Relaxed structures from a DFT study of these cases:
- a single Cu adatom on hydroxylated α-Al2O3(0001), with 15.3 bridging OH per nm²
- a 2-atom Cu cluster on hydroxylated α-Al2O3(0001), with 15.3 bridging OH per nm²
- a 3-atom Cu cluster on hydroxylated α-Al2O3(0001), with 15.3 bridging OH per nm²
- a 4-atom Cu cluster on hydroxylated α-Al2O3(0001), with 15.3 bridging OH per nm²
- a 5-atom Cu cluster on hydroxylated α-Al2O3(0001), with 15.3 bridging OH per nm²
- a 6-atom Cu cluster on hydroxylated α-Al2O3(0001), with 15.3 bridging OH per nm²

They can include metastable forms and reference structures, such as a clean host or a free molecule. Learned potentials proposed many of the starting structures, and made any amorphous part.

A slab (Al49Cu2H21O84), relaxed in PBEsol with the first 35 atoms held:
156
Lattice="12.5758 0 0 -6.2879 10.891 0 0 0 26" pbc="T T F"
Al 0.001 0 2
Al 8.085 1.556 2
Al 3.594 3.112 2
Al -0.897 4.668 2
Al 7.187 6.224 2
Al 2.696 7.78 2
Al -1.796 9.336 2
O 11.002 0.59 2.137
O 1.299 1.069 2.137
O 3.871 1.453 2.137
O 6.511 2.146 2.137
O 9.383 2.625 2.137
O -0.621 3.009 2.137
O 2.019 3.702 2.137
O 4.892 4.181 2.137
O 7.464 4.565 2.137
O -2.472 5.258 2.137
O 0.401 5.737 2.137
O 2.972 6.121 2.137
O 5.612 6.814 2.137
O -4.091 7.293 2.137
O -1.519 7.677 2.137
O 1.121 8.369 2.137
O 3.994 8.848 2.137
O 6.565 9.233 2.137
O -3.37 9.925 2.137
O -0.498 10.404 2.137
O 2.074 10.788 2.137
Al 5.39 1.038 3.002
Al 0.899 2.594 3.002
Al 8.984 4.149 3.002
Al 4.492 5.705 3.002
Al 0.001 7.261 3.002
Al -4.49 8.817 3.002
Al 3.594 10.373 3.002
Al 2.695 0.518 3.293
Al 10.78 2.074 3.293
Al 6.29 3.631 3.292
Al 1.796 5.188 3.292
Al -2.694 6.743 3.292
Al 5.39 8.299 3.294
Al 0.899 9.854 3.293
O 4.274 0.068 4.29
O 6.788 0.557 4.287
O 9.601 0.932 4.288
O -0.216 1.624 4.291
O 2.296 2.116 4.29
O 5.111 2.489 4.288
O 7.867 3.178 4.29
O 10.38 3.668 4.287
O 0.62 4.044 4.291
O 3.376 4.735 4.291
O 5.888 5.224 4.289
O 8.701 5.6 4.287
O -1.117 6.291 4.288
O 1.398 6.78 4.288
O 4.208 7.154 4.291
O 6.968 7.847 4.29
O -3.095 8.337 4.287
O -0.281 8.712 4.287
O 2.478 9.402 4.29
O 4.991 9.891 4.289
O -4.773 10.269 4.288
Al 0.002 -0.001 5.167
Al 8.088 1.553 5.166
Al 3.597 3.111 5.154
Al -0.9 4.666 5.164
Al 7.189 6.222 5.164
Al 2.694 7.779 5.168
Al -1.796 9.334 5.165
Al 5.391 1.034 5.622
Al 0.896 2.595 5.628
Al 8.98 4.148 5.624
Al 4.49 5.707 5.621
Al -0.006 7.265 5.621
Al -4.495 8.817 5.624
Al 3.592 10.37 5.626
O 8.36 0.12 6.481
O 11.187 0.477 6.487
O 1.115 0.966 6.487
O 3.866 1.674 6.475
O 6.696 2.032 6.486
O 9.198 2.518 6.485
O -0.624 3.234 6.481
O 2.21 3.598 6.502
O 4.705 4.074 6.489
O 7.461 4.789 6.479
O -2.291 5.143 6.485
O 0.204 5.63 6.475
O 2.968 6.334 6.49
O 5.797 6.7 6.486
O 8.298 7.186 6.482
O -1.524 7.902 6.478
O 1.307 8.255 6.483
O 3.807 8.736 6.487
O 6.564 9.458 6.483
O -3.188 9.813 6.487
O -0.684 10.297 6.483
Al 2.693 0.512 7.414
Al 10.781 2.072 7.413
Al 6.301 3.628 7.409
Al 1.77 5.197 7.395
Al -2.694 6.74 7.408
Al 5.394 8.296 7.413
Al 0.9 9.85 7.41
Al 3.591 3.103 7.725
Al 7.166 6.245 7.75
Al 12.55 0.02 7.754
Al 8.064 1.574 7.752
Al -0.928 4.686 7.753
Al 2.674 7.798 7.759
Al -1.821 9.355 7.751
O 6.933 0.437 8.645
O 9.608 1.081 8.598
O 2.449 2.014 8.648
O 5.127 2.631 8.588
O -2.05 3.549 8.648
O 0.631 4.208 8.594
O 6.025 5.109 8.635
H 4.018 5.321 8.611
O 8.708 5.748 8.594
O 1.524 6.664 8.611
O 4.222 7.291 8.59
O -2.953 8.218 8.642
O -0.276 8.864 8.596
O 5.132 9.77 8.642
O -4.767 10.429 8.602
H 4.839 0.614 8.67
O -0.421 1.549 8.66
H 0.342 2.175 8.68
O 7.667 3.106 8.658
H 8.433 3.73 8.675
O 3.255 4.677 8.669
O -1.322 6.219 8.652
H -0.554 6.84 8.66
O 6.769 7.772 8.659
H 7.536 8.392 8.676
O 2.276 9.326 8.661
H 3.042 9.949 8.677
O -2.218 10.886 8.656
H 7.371 0.12 9.452
H 9.78 1.367 9.505
H 2.861 1.705 9.473
H 5.298 2.876 9.508
H -1.616 3.244 9.462
H 0.765 4.447 9.538
H 6.432 4.806 9.464
H 8.881 6.027 9.503
H 1.762 6.417 9.53
H 4.381 7.529 9.515
H -2.516 7.902 9.451
H -0.11 9.148 9.505
H 5.554 9.456 9.458
H -4.604 10.713 9.512
Cu 2.737 4.588 10.508
Cu 1.833 4.666 12.508

A slab (Al49Cu2H21O84), relaxed in rev-vdW-DF2 with the first 35 atoms held:
156
Lattice="12.5758 0 0 -6.2879 10.891 0 0 0 26" pbc="T T F"
Al 0.001 0 2
Al 8.085 1.556 2
Al 3.594 3.112 2
Al -0.897 4.668 2
Al 7.187 6.224 2
Al 2.696 7.78 2
Al -1.796 9.336 2
O 11.002 0.59 2.137
O 1.299 1.069 2.137
O 3.871 1.453 2.137
O 6.511 2.146 2.137
O 9.383 2.625 2.137
O -0.621 3.009 2.137
O 2.019 3.702 2.137
O 4.892 4.181 2.137
O 7.464 4.565 2.137
O -2.472 5.258 2.137
O 0.401 5.737 2.137
O 2.972 6.121 2.137
O 5.612 6.814 2.137
O -4.091 7.293 2.137
O -1.519 7.677 2.137
O 1.121 8.369 2.137
O 3.994 8.848 2.137
O 6.565 9.233 2.137
O -3.37 9.925 2.137
O -0.498 10.404 2.137
O 2.074 10.788 2.137
Al 5.39 1.038 3.002
Al 0.899 2.594 3.002
Al 8.984 4.149 3.002
Al 4.492 5.705 3.002
Al 0.001 7.261 3.002
Al -4.49 8.817 3.002
Al 3.594 10.373 3.002
Al 2.695 0.518 3.301
Al 10.78 2.074 3.301
Al 6.291 3.631 3.3
Al 1.796 5.188 3.3
Al -2.694 6.743 3.3
Al 5.39 8.299 3.302
Al 0.899 9.854 3.3
O 4.274 0.067 4.3
O 6.79 0.558 4.296
O 9.6 0.933 4.298
O -0.216 1.622 4.3
O 2.298 2.115 4.299
O 5.11 2.491 4.298
O 7.867 3.177 4.3
O 10.382 3.668 4.296
O 0.618 4.045 4.3
O 3.375 4.734 4.301
O 5.889 5.223 4.298
O 8.7 5.601 4.296
O -1.117 6.289 4.297
O 1.4 6.78 4.297
O 4.207 7.155 4.3
O 6.968 7.845 4.299
O -3.093 8.337 4.296
O -0.284 8.714 4.296
O 2.478 9.402 4.299
O 4.993 9.892 4.298
O -4.773 10.27 4.298
Al 8.088 1.553 5.181
Al 3.597 3.111 5.168
Al -0.9 4.666 5.177
Al 7.189 6.222 5.179
Al 2.694 7.78 5.181
Al -1.797 9.334 5.18
Al -6.287 10.89 5.182
Al 5.392 1.034 5.639
Al 0.896 2.595 5.644
Al 8.98 4.148 5.64
Al 4.491 5.708 5.637
Al -0.005 7.266 5.637
Al -4.495 8.817 5.641
Al 3.592 10.371 5.642
O 8.361 0.119 6.504
O 11.186 0.479 6.507
O 1.116 0.966 6.508
O 3.866 1.673 6.497
O 6.695 2.036 6.504
O 9.199 2.518 6.506
O -0.623 3.232 6.503
O 2.208 3.6 6.519
O 4.708 4.074 6.508
O 7.461 4.787 6.502
O -2.292 5.147 6.503
O 0.206 5.632 6.494
O 2.968 6.332 6.51
O 5.795 6.703 6.505
O 8.3 7.186 6.503
O -1.522 7.901 6.502
O 1.306 8.26 6.501
O 3.808 8.738 6.508
O 6.564 9.456 6.506
O -3.19 9.815 6.507
O -0.683 10.298 6.505
Al 2.693 0.513 7.441
Al 10.782 2.073 7.441
Al 6.301 3.629 7.438
Al 1.771 5.196 7.42
Al -2.694 6.741 7.436
Al 5.394 8.297 7.441
Al 0.901 9.851 7.438
Al 12.551 0.021 7.78
Al 8.064 1.575 7.778
Al 3.589 3.107 7.75
Al -0.927 4.686 7.775
Al 7.166 6.246 7.776
Al 2.675 7.8 7.781
Al -1.821 9.355 7.777
O 9.607 1.083 8.626
O 5.124 2.636 8.617
O 0.628 4.212 8.623
H 4.014 5.311 8.645
O 8.707 5.749 8.623
O 1.527 6.666 8.639
O 4.218 7.298 8.623
O -0.276 8.864 8.624
O -4.767 10.428 8.63
O 6.926 0.445 8.669
H 4.837 0.61 8.712
O -0.418 1.548 8.689
O 2.444 2.019 8.671
H 0.342 2.171 8.722
O 7.668 3.104 8.688
O 10.521 3.556 8.673
H 8.431 3.725 8.718
O 3.249 4.676 8.701
O 6.022 5.115 8.663
O -1.318 6.217 8.68
H -0.555 6.839 8.7
O 6.767 7.768 8.691
O -2.959 8.225 8.667
H 7.532 8.387 8.721
O 2.276 9.323 8.691
O 5.126 9.777 8.667
H 3.038 9.945 8.72
O -2.217 10.885 8.686
H 7.32 0.157 9.508
H 9.778 1.341 9.542
H 2.814 1.736 9.524
H 5.299 2.849 9.544
H -1.662 3.28 9.517
H 6.386 4.84 9.519
H 8.879 6 9.541
H -2.567 7.939 9.508
H -0.112 9.122 9.542
H 5.506 9.493 9.514
H -4.604 10.687 9.547
H 0.748 4.443 9.566
H 1.749 6.45 9.566
H 4.376 7.52 9.552
Cu 2.777 4.573 10.59
Cu 1.841 4.611 12.611

A slab (Al49Cu3H21O84, net moment 1 μB), relaxed in r2SCAN+rVV10 with the first 35 atoms held:
157
Lattice="12.5758 0 0 -6.2879 10.891 0 0 0 26" pbc="T T F"
Al 0.001 0 2
Al 8.085 1.556 2
Al 3.594 3.112 2
Al -0.897 4.668 2
Al 7.187 6.224 2
Al 2.696 7.78 2
Al -1.796 9.336 2
O 11.002 0.59 2.137
O 1.299 1.069 2.137
O 3.871 1.453 2.137
O 6.511 2.146 2.137
O 9.383 2.625 2.137
O -0.621 3.009 2.137
O 2.019 3.702 2.137
O 4.892 4.181 2.137
O 7.464 4.565 2.137
O -2.472 5.258 2.137
O 0.401 5.737 2.137
O 2.972 6.121 2.137
O 5.612 6.814 2.137
O -4.091 7.293 2.137
O -1.519 7.677 2.137
O 1.121 8.369 2.137
O 3.994 8.848 2.137
O 6.565 9.233 2.137
O -3.37 9.925 2.137
O -0.498 10.404 2.137
O 2.074 10.788 2.137
Al 5.39 1.038 3.002
Al 0.899 2.594 3.002
Al 8.984 4.149 3.002
Al 4.492 5.705 3.002
Al 0.001 7.261 3.002
Al -4.49 8.817 3.002
Al 3.594 10.373 3.002
Al 2.696 0.519 3.279
Al 10.78 2.073 3.279
Al 6.289 3.63 3.28
Al 1.799 5.187 3.279
Al -2.695 6.744 3.278
Al 5.39 8.299 3.279
Al 0.899 9.855 3.281
O 4.276 0.066 4.28
O 6.789 0.559 4.279
O 9.597 0.934 4.279
O -0.216 1.622 4.28
O 2.298 2.115 4.278
O 5.107 2.488 4.279
O 7.87 3.177 4.282
O 10.381 3.673 4.28
O 0.616 4.045 4.277
O 3.378 4.732 4.28
O 5.891 5.226 4.277
O 8.701 5.6 4.281
O -1.115 6.288 4.281
O 1.398 6.782 4.279
O 4.207 7.155 4.278
O 6.969 7.845 4.277
O -3.091 8.338 4.278
O -0.286 8.71 4.282
O 2.478 9.4 4.281
O 4.991 9.895 4.277
O -4.775 10.268 4.278
Al -0.894 4.666 5.139
Al 7.184 6.223 5.15
Al -0.001 -0.001 5.154
Al 8.086 1.555 5.156
Al 3.597 3.11 5.155
Al 2.697 7.778 5.154
Al -1.797 9.337 5.155
Al 5.389 1.037 5.614
Al 0.902 2.59 5.609
Al 8.98 4.151 5.615
Al 4.489 5.704 5.611
Al 0 7.263 5.608
Al -4.496 8.823 5.608
Al 3.59 10.373 5.612
O 8.363 0.122 6.468
O 11.184 0.477 6.468
O 1.113 0.963 6.466
O 3.87 1.675 6.466
O 6.696 2.033 6.471
O 9.199 2.523 6.471
O -0.626 3.228 6.454
O 2.205 3.588 6.466
O 4.707 4.075 6.468
O 7.463 4.789 6.466
O -2.285 5.153 6.484
O 0.215 5.629 6.467
O 2.97 6.344 6.465
O 5.794 6.699 6.465
O 8.29 7.188 6.454
O -1.521 7.89 6.473
O 1.304 8.255 6.47
O 3.806 8.742 6.466
O 6.563 9.457 6.462
O -3.183 9.813 6.464
O -0.683 10.294 6.47
Al 2.697 0.515 7.394
Al 10.778 2.068 7.397
Al 6.29 3.628 7.398
Al 1.81 5.183 7.396
Al -2.722 6.754 7.373
Al 5.39 8.296 7.391
Al 0.904 9.852 7.396
Al 12.554 0.018 7.725
Al 8.062 1.577 7.73
Al 3.575 3.129 7.727
Al -0.896 4.655 7.689
Al 7.159 6.24 7.72
Al 2.676 7.799 7.727
Al -1.814 9.355 7.731
O 6.935 0.44 8.61
O 9.604 1.112 8.578
O -0.424 1.543 8.623
O 2.444 1.999 8.608
O 5.114 2.653 8.572
O 7.66 3.097 8.632
O -2.031 3.577 8.618
O 0.632 4.207 8.557
O 3.174 4.653 8.627
O 6.041 5.111 8.613
O 8.711 5.79 8.58
O -1.245 6.228 8.623
O 1.537 6.669 8.603
H -0.493 6.861 8.584
O 4.215 7.319 8.568
O 6.762 7.765 8.619
O -2.952 8.221 8.58
H 7.51 8.386 8.642
O -0.272 8.866 8.569
O 2.274 9.32 8.629
O 5.136 9.778 8.607
O -4.769 10.434 8.57
O -2.22 10.873 8.631
H 4.82 0.6 8.662
H 0.332 2.153 8.654
H 8.411 3.713 8.678
H 3.928 5.267 8.658
H 3.029 9.932 8.659
H 2.817 1.726 9.45
H 5.513 9.503 9.446
H 7.31 0.165 9.451
H 9.768 1.366 9.487
H 5.282 2.904 9.481
H -1.664 3.301 9.466
H 0.783 4.376 9.489
H 6.424 4.846 9.454
H 8.773 6.087 9.501
H 1.879 6.394 9.457
H 4.386 7.556 9.479
H -2.767 8.019 9.505
H -0.117 9.095 9.486
H -4.608 10.682 9.48
Cu -1.65 5.851 10.446
Cu -3.078 6.44 12.118
Cu -1.478 4.754 12.413

A slab (Al49Cu3H21O84, net moment 1 μB), relaxed in r2SCAN+rVV10 with the first 35 atoms held:
157
Lattice="12.5758 0 0 -6.2879 10.891 0 0 0 26" pbc="T T F"
Al 0.001 0 2
Al 8.085 1.556 2
Al 3.594 3.112 2
Al -0.897 4.668 2
Al 7.187 6.224 2
Al 2.696 7.78 2
Al -1.796 9.336 2
O 11.002 0.59 2.137
O 1.299 1.069 2.137
O 3.871 1.453 2.137
O 6.511 2.146 2.137
O 9.383 2.625 2.137
O -0.621 3.009 2.137
O 2.019 3.702 2.137
O 4.892 4.181 2.137
O 7.464 4.565 2.137
O -2.472 5.258 2.137
O 0.401 5.737 2.137
O 2.972 6.121 2.137
O 5.612 6.814 2.137
O -4.091 7.293 2.137
O -1.519 7.677 2.137
O 1.121 8.369 2.137
O 3.994 8.848 2.137
O 6.565 9.233 2.137
O -3.37 9.925 2.137
O -0.498 10.404 2.137
O 2.074 10.788 2.137
Al 5.39 1.038 3.002
Al 0.899 2.594 3.002
Al 8.984 4.149 3.002
Al 4.492 5.705 3.002
Al 0.001 7.261 3.002
Al -4.49 8.817 3.002
Al 3.594 10.373 3.002
Al 2.695 0.52 3.281
Al 10.781 2.076 3.28
Al 6.289 3.63 3.281
Al 1.797 5.185 3.281
Al -2.693 6.742 3.28
Al 5.391 8.299 3.279
Al 0.898 9.855 3.279
O 4.275 0.066 4.28
O 6.788 0.559 4.279
O 9.595 0.932 4.279
O -0.214 1.622 4.279
O 2.297 2.115 4.278
O 5.106 2.489 4.279
O 7.869 3.178 4.281
O 10.382 3.67 4.279
O 0.616 4.045 4.278
O 3.379 4.733 4.279
O 5.891 5.228 4.28
O 8.701 5.6 4.28
O -1.113 6.289 4.282
O 1.397 6.785 4.277
O 4.212 7.155 4.278
O 6.972 7.844 4.281
O -3.093 8.337 4.28
O -0.283 8.712 4.281
O 2.477 9.402 4.275
O 4.992 9.894 4.276
O -4.776 10.266 4.28
Al 7.191 6.222 5.147
Al 2.696 7.779 5.135
Al 0.001 0.001 5.153
Al 8.083 1.556 5.153
Al 3.593 3.111 5.155
Al -0.895 4.666 5.155
Al -1.797 9.334 5.153
Al 5.384 1.042 5.611
Al 0.898 2.591 5.614
Al 8.985 4.146 5.613
Al 4.492 5.703 5.613
Al -0.003 7.26 5.614
Al -4.492 8.817 5.611
Al 3.592 10.379 5.602
O 2.961 6.339 6.447
O 3.797 8.741 6.447
O 8.358 0.11 6.468
O 11.19 0.481 6.453
O 1.114 0.957 6.466
O 3.868 1.677 6.465
O 6.696 2.031 6.468
O 9.197 2.513 6.465
O -0.621 3.232 6.464
O 2.204 3.588 6.467
O 4.709 4.076 6.467
O 7.461 4.785 6.461
O -2.286 5.145 6.467
O 0.217 5.632 6.468
O 5.806 6.707 6.475
O 8.299 7.187 6.476
O -1.519 7.901 6.468
O 1.305 8.265 6.474
O 6.562 9.444 6.469
O -3.186 9.812 6.468
O -0.689 10.3 6.463
Al 2.697 0.516 7.399
Al 10.786 2.07 7.391
Al 6.288 3.624 7.399
Al 1.797 5.18 7.398
Al -2.683 6.738 7.398
Al 5.374 8.303 7.376
Al 0.878 9.859 7.378
Al 12.558 0.016 7.729
Al 8.066 1.577 7.727
Al 3.57 3.13 7.728
Al -0.918 4.683 7.729
Al 7.182 6.22 7.71
Al 2.683 7.773 7.688
Al -1.818 9.354 7.727
O 4.225 7.315 8.53
H 3.064 9.989 8.503
O 6.941 0.438 8.601
O 9.608 1.087 8.558
O -0.425 1.535 8.625
O 2.439 1.998 8.604
O 5.112 2.661 8.574
O 7.661 3.094 8.626
O -2.05 3.55 8.603
O 0.622 4.218 8.574
O 3.167 4.653 8.622
O 6.044 5.123 8.61
O 8.715 5.762 8.566
O -1.319 6.207 8.629
O 1.557 6.684 8.61
O -2.947 8.224 8.607
H 7.576 8.398 8.611
O -0.265 8.889 8.574
O 2.334 9.342 8.626
O 5.116 9.78 8.55
O -4.766 10.422 8.564
O -2.218 10.874 8.626
H 4.818 0.604 8.656
H 0.329 2.148 8.663
H 8.415 3.706 8.66
H 3.915 5.273 8.664
H -0.564 6.818 8.667
O 6.823 7.772 8.655
H 7.261 0.206 9.477
H 9.788 1.263 9.482
H 2.789 1.728 9.456
H 5.27 2.907 9.486
H -1.694 3.275 9.451
H 0.792 4.46 9.484
H 6.389 4.861 9.468
H 8.883 5.968 9.486
H 1.924 6.434 9.464
H 4.31 7.521 9.484
H -2.604 7.961 9.465
H -0.132 9.139 9.49
H 5.206 9.59 9.498
H -4.621 10.616 9.49
Cu 6.185 7.803 10.538
Cu 2.769 8.987 10.557
Cu 4.457 8.309 11.915

A slab (Al49Cu3H21O84, net moment 1 μB), relaxed in PBEsol with the first 35 atoms held:
157
Lattice="12.5758 0 0 -6.2879 10.891 0 0 0 26" pbc="T T F"
Al 0.001 0 2
Al 8.085 1.556 2
Al 3.594 3.112 2
Al -0.897 4.668 2
Al 7.187 6.224 2
Al 2.696 7.78 2
Al -1.796 9.336 2
O 11.002 0.59 2.137
O 1.299 1.069 2.137
O 3.871 1.453 2.137
O 6.511 2.146 2.137
O 9.383 2.625 2.137
O -0.621 3.009 2.137
O 2.019 3.702 2.137
O 4.892 4.181 2.137
O 7.464 4.565 2.137
O -2.472 5.258 2.137
O 0.401 5.737 2.137
O 2.972 6.121 2.137
O 5.612 6.814 2.137
O -4.091 7.293 2.137
O -1.519 7.677 2.137
O 1.121 8.369 2.137
O 3.994 8.848 2.137
O 6.565 9.233 2.137
O -3.37 9.925 2.137
O -0.498 10.404 2.137
O 2.074 10.788 2.137
Al 5.39 1.038 3.002
Al 0.899 2.594 3.002
Al 8.984 4.149 3.002
Al 4.492 5.705 3.002
Al 0.001 7.261 3.002
Al -4.49 8.817 3.002
Al 3.594 10.373 3.002
Al 2.696 0.519 3.293
Al 10.78 2.074 3.293
Al 6.289 3.63 3.294
Al 1.799 5.187 3.292
Al -2.695 6.744 3.292
Al 5.39 8.299 3.293
Al 0.899 9.855 3.294
O 4.275 0.067 4.29
O 6.788 0.556 4.289
O 9.6 0.934 4.288
O -0.217 1.624 4.289
O 2.297 2.113 4.287
O 5.11 2.488 4.288
O 7.868 3.18 4.292
O 10.38 3.671 4.29
O 0.62 4.044 4.287
O 3.376 4.734 4.29
O 5.889 5.224 4.286
O 8.704 5.6 4.291
O -1.116 6.29 4.291
O 1.396 6.78 4.289
O 4.21 7.156 4.287
O 6.968 7.847 4.287
O -3.093 8.336 4.289
O -0.283 8.71 4.292
O 2.477 9.402 4.291
O 4.99 9.893 4.287
O -4.772 10.268 4.288
Al -0.894 4.666 5.15
Al 8.086 1.555 5.168
Al 3.597 3.109 5.166
Al 7.184 6.223 5.162
Al 2.697 7.778 5.165
Al -1.797 9.335 5.168
Al -6.288 10.89 5.165
Al 5.388 1.036 5.627
Al 0.901 2.589 5.622
Al 8.98 4.151 5.628
Al 4.488 5.703 5.625
Al -0.001 7.262 5.621
Al -4.497 8.822 5.621
Al 3.59 10.373 5.625
O 8.362 0.123 6.484
O 11.184 0.478 6.487
O 1.113 0.961 6.482
O 3.869 1.675 6.481
O 6.696 2.032 6.489
O 9.2 2.523 6.489
O -0.628 3.228 6.471
O 2.204 3.588 6.486
O 4.707 4.073 6.485
O 7.462 4.79 6.483
O -2.282 5.155 6.502
O 0.216 5.628 6.486
O 2.969 6.345 6.481
O 5.793 6.699 6.484
O 8.288 7.187 6.473
O -1.523 7.89 6.492
O 1.305 8.256 6.487
O 3.806 8.742 6.482
O 6.56 9.458 6.478
O -3.183 9.811 6.484
O -0.683 10.292 6.488
Al 2.697 0.515 7.412
Al 10.778 2.067 7.418
Al 6.29 3.628 7.415
Al 1.811 5.183 7.415
Al -2.725 6.755 7.394
Al 5.39 8.297 7.408
Al 0.904 9.852 7.412
Al -0.896 4.655 7.713
Al 12.552 0.02 7.75
Al 8.059 1.577 7.756
Al 3.572 3.13 7.753
Al 7.156 6.242 7.751
Al 2.675 7.8 7.751
Al -1.816 9.354 7.76
O 6.93 0.434 8.643
O 9.606 1.097 8.606
O 2.44 1.993 8.642
O 5.116 2.636 8.598
O -2.04 3.576 8.649
O 0.633 4.189 8.586
O 6.034 5.105 8.648
O 8.714 5.773 8.604
O 1.531 6.666 8.635
H -0.473 6.887 8.614
O 4.217 7.303 8.593
O 6.762 7.775 8.65
O -2.965 8.218 8.611
O -0.268 8.846 8.593
O 5.13 9.775 8.64
O -4.768 10.419 8.596
H 4.836 0.617 8.679
O -0.422 1.55 8.653
H 0.345 2.172 8.673
O 7.663 3.106 8.661
H 8.426 3.731 8.684
O 3.178 4.662 8.657
H 3.943 5.286 8.674
O -1.233 6.236 8.657
H 7.527 8.4 8.658
O 2.278 9.328 8.659
H 3.047 9.947 8.677
O -2.216 10.881 8.663
H 7.359 0.122 9.457
H 9.773 1.386 9.514
H 2.868 1.684 9.458
H 5.287 2.924 9.506
H -1.638 3.292 9.49
H 0.761 4.41 9.521
H 6.468 4.803 9.463
H 8.812 6.061 9.541
H 1.923 6.358 9.469
H 4.393 7.576 9.504
H -2.762 7.973 9.536
H -0.108 9.104 9.512
H 5.562 9.462 9.453
H -4.603 10.702 9.506
Cu -1.66 5.881 10.464
Cu -3.139 6.48 12.085
Cu -1.515 4.839 12.465

A slab (Al49Cu3H21O84, net moment 1 μB), relaxed in rev-vdW-DF2 with the first 35 atoms held:
157
Lattice="12.5758 0 0 -6.2879 10.891 0 0 0 26" pbc="T T F"
Al 0.001 0 2
Al 8.085 1.556 2
Al 3.594 3.112 2
Al -0.897 4.668 2
Al 7.187 6.224 2
Al 2.696 7.78 2
Al -1.796 9.336 2
O 11.002 0.59 2.137
O 1.299 1.069 2.137
O 3.871 1.453 2.137
O 6.511 2.146 2.137
O 9.383 2.625 2.137
O -0.621 3.009 2.137
O 2.019 3.702 2.137
O 4.892 4.181 2.137
O 7.464 4.565 2.137
O -2.472 5.258 2.137
O 0.401 5.737 2.137
O 2.972 6.121 2.137
O 5.612 6.814 2.137
O -4.091 7.293 2.137
O -1.519 7.677 2.137
O 1.121 8.369 2.137
O 3.994 8.848 2.137
O 6.565 9.233 2.137
O -3.37 9.925 2.137
O -0.498 10.404 2.137
O 2.074 10.788 2.137
Al 5.39 1.038 3.002
Al 0.899 2.594 3.002
Al 8.984 4.149 3.002
Al 4.492 5.705 3.002
Al 0.001 7.261 3.002
Al -4.49 8.817 3.002
Al 3.594 10.373 3.002
Al 2.696 0.519 3.301
Al 10.779 2.074 3.301
Al 6.289 3.631 3.302
Al 1.799 5.187 3.3
Al -2.695 6.744 3.3
Al 5.39 8.299 3.3
Al 0.899 9.855 3.302
O 4.274 0.066 4.3
O 6.789 0.556 4.299
O 9.599 0.935 4.298
O -0.218 1.623 4.299
O 2.298 2.113 4.297
O 5.109 2.489 4.298
O 7.868 3.179 4.302
O 10.382 3.671 4.299
O 0.618 4.046 4.296
O 3.375 4.733 4.3
O 5.891 5.224 4.296
O 8.703 5.601 4.3
O -1.117 6.29 4.3
O 1.398 6.78 4.299
O 4.209 7.157 4.297
O 6.967 7.846 4.296
O -3.091 8.336 4.298
O -0.284 8.711 4.301
O 2.476 9.401 4.3
O 4.991 9.892 4.297
O -4.774 10.269 4.297
Al 12.575 -0.001 5.179
Al 8.086 1.555 5.182
Al 3.597 3.109 5.181
Al -0.894 4.667 5.165
Al 7.184 6.223 5.176
Al 2.697 7.778 5.18
Al -1.797 9.336 5.181
Al 5.389 1.036 5.643
Al 0.901 2.589 5.639
Al 8.98 4.151 5.644
Al 4.488 5.703 5.641
Al 0 7.263 5.637
Al -4.497 8.823 5.637
Al 3.59 10.373 5.641
O 8.36 0.121 6.505
O 11.183 0.479 6.506
O 1.115 0.962 6.504
O 3.868 1.673 6.503
O 6.695 2.035 6.508
O 9.201 2.522 6.508
O -0.628 3.227 6.492
O 2.204 3.59 6.504
O 4.709 4.074 6.505
O 7.461 4.788 6.503
O -2.285 5.156 6.521
O 0.216 5.629 6.507
O 2.968 6.342 6.502
O 5.793 6.702 6.502
O 8.291 7.188 6.492
O -1.523 7.888 6.512
O 1.304 8.258 6.507
O 3.808 8.742 6.504
O 6.56 9.456 6.499
O -3.184 9.814 6.502
O -0.681 10.293 6.508
Al 2.697 0.515 7.439
Al 10.778 2.067 7.442
Al 6.291 3.628 7.442
Al 1.811 5.183 7.441
Al -2.723 6.753 7.42
Al 5.39 8.296 7.436
Al 0.904 9.852 7.441
Al -0.898 4.657 7.74
Al 12.553 0.019 7.776
Al 8.061 1.577 7.782
Al 3.574 3.129 7.778
Al 7.157 6.241 7.772
Al 2.675 7.8 7.778
Al -1.815 9.356 7.783
O 9.606 1.097 8.635
O 5.116 2.639 8.628
O 0.633 4.192 8.613
O 8.712 5.774 8.632
H -0.477 6.876 8.645
O 4.216 7.306 8.624
O -2.964 8.223 8.637
O -0.272 8.851 8.626
O -4.768 10.42 8.626
O 6.924 0.441 8.669
H 4.832 0.612 8.722
O -0.42 1.547 8.683
O 2.433 2 8.667
H 0.344 2.166 8.713
O 7.665 3.103 8.691
O -2.045 3.578 8.672
H 8.425 3.727 8.73
O 3.179 4.659 8.687
O 6.03 5.112 8.672
H 3.941 5.28 8.717
O -1.237 6.233 8.692
O 1.528 6.67 8.662
O 6.765 7.771 8.679
H 7.524 8.397 8.7
O 2.278 9.324 8.69
O 5.125 9.78 8.665
H 3.043 9.943 8.72
O -2.215 10.878 8.693
H 7.31 0.159 9.513
H 2.817 1.72 9.513
H 5.285 2.9 9.544
H -1.677 3.305 9.531
H 6.423 4.839 9.517
H 1.884 6.388 9.52
H 4.391 7.551 9.543
H -0.114 9.093 9.55
H 5.512 9.497 9.509
H -4.605 10.676 9.545
H 9.772 1.361 9.55
H 0.78 4.381 9.552
H 8.792 6.058 9.566
H -2.769 8.01 9.569
Cu -1.623 5.894 10.545
Cu -3.144 6.461 12.187
Cu -1.507 4.75 12.527
